Relaxed structures: F-43m AlAs(110) on P-4m2 Ga2AsP(100) [zincblende (110)]

1 cell of AlAs(110) on 1 of Ga2AsP(100), with [1-10] along [010]; the film is strained by −1.9% and −2.4% in the plane and +1.3% along its normal. The learned potential PET-MAD placed the film on the substrate, for up to three pairs of terminations. DFT then relaxed up to 6 Å on each side of the interface, with the rest of the substrate held and the rest of the film rigid, and the same atoms of each slab alone.

The interface (9 Al, 15 As, 12 Ga and 6 P atoms), relaxed in r2SCAN+rVV10:
42
Lattice="3.9122 0 0 0 5.5611 0 0 0 53.76" pbc="T T F"
As 0 0.17 6.784
Ga 1.956 4.547 7.519
Ga 0.007 1.435 8.906
P 1.962 2.784 9.053
As 0.004 0.038 10.945
Ga 1.96 4.15 11.003
Ga 0 1.439 12.93
P 1.956 2.781 12.93
As 0 0 14.887
Ga 1.956 4.122 14.887
Ga 0 1.439 16.843
P 1.956 2.781 16.843
As 0 0 18.799
Ga 1.956 4.122 18.799
Ga 0 1.439 20.755
P 1.956 2.781 20.755
As 0 0 22.711
Ga 1.956 4.122 22.711
Ga 3.908 1.431 24.671
P 1.952 2.775 24.657
Ga 1.95 4.124 26.604
As 3.906 5.558 26.625
Ga 3.902 1.435 28.583
P 1.946 2.777 28.552
Al 1.944 4.136 30.488
As 3.9 5.558 30.545
As 1.944 2.79 32.529
Al 3.899 1.367 32.559
As 3.9 0.004 34.573
Al 1.943 4.144 34.562
Al 3.895 1.367 36.591
As 1.94 2.789 36.591
As 3.896 0.009 38.621
Al 1.939 4.148 38.621
Al 3.895 1.367 40.651
As 1.94 2.789 40.652
As 3.897 0.041 42.704
Al 1.941 4.17 42.652
As 1.944 2.788 44.672
Al 3.901 1.356 44.811
Al 1.938 4.596 46.264
As 3.895 0.203 46.976

The strained slab of F-43m AlAs(110) alone (9 Al and 9 As atoms), relaxed in r2SCAN+rVV10:
18
Lattice="3.9122 0 0 0 5.5611 0 0 0 30.24" pbc="T T F"
As 3.895 0.2 6.749
Al 1.939 4.578 7.452
Al 3.896 1.349 8.926
As 1.94 2.784 9.055
As 3.896 0.039 11.029
Al 1.94 4.163 11.082
Al 3.895 1.367 13.087
As 1.94 2.789 13.087
As 3.896 0.009 15.117
Al 1.939 4.148 15.117
Al 3.895 1.367 17.148
As 1.94 2.789 17.148
Al 1.941 4.17 19.148
As 3.897 0.041 19.2
As 1.944 2.788 21.168
Al 3.901 1.356 21.307
Al 1.938 4.596 22.76
As 3.895 0.203 23.472

The interface (9 Al, 15 As, 12 Ga and 6 P atoms), relaxed in r2SCAN+rVV10:
42
Lattice="3.9122 0 0 0 5.5611 0 0 0 53.76" pbc="T T F"
P 1.956 2.947 6.811
Ga 3.911 1.808 7.352
Ga 1.962 4.116 8.879
As 0.005 5.553 8.923
Ga 0.002 1.444 10.893
P 1.958 2.796 10.88
As 0 0 12.841
Ga 1.956 4.122 12.841
Ga 0 1.439 14.797
P 1.956 2.781 14.797
As 0 0 16.753
Ga 1.956 4.122 16.753
Ga 0 1.439 18.709
P 1.956 2.781 18.709
As 0 0 20.665
Ga 1.956 4.122 20.665
Ga 0 1.439 22.621
P 1.956 2.781 22.621
As 3.911 0.005 24.58
Ga 1.955 4.132 24.567
Ga 3.906 1.439 26.543
P 1.949 2.778 26.505
Ga 1.948 4.138 28.434
As 3.904 0.003 28.498
Al 3.9 1.369 30.51
As 1.945 2.79 30.479
As 3.898 0.013 32.527
Al 1.941 4.153 32.506
Al 3.896 1.377 34.548
As 1.94 2.795 34.533
As 3.897 0.013 36.563
Al 1.939 4.152 36.563
Al 3.895 1.371 38.594
As 1.941 2.793 38.594
As 3.897 0.013 40.624
Al 1.939 4.152 40.624
Al 3.898 1.394 42.625
As 1.942 2.826 42.677
As 3.901 0.011 44.644
Al 1.946 4.141 44.783
Al 3.895 1.819 46.236
As 1.94 2.988 46.949
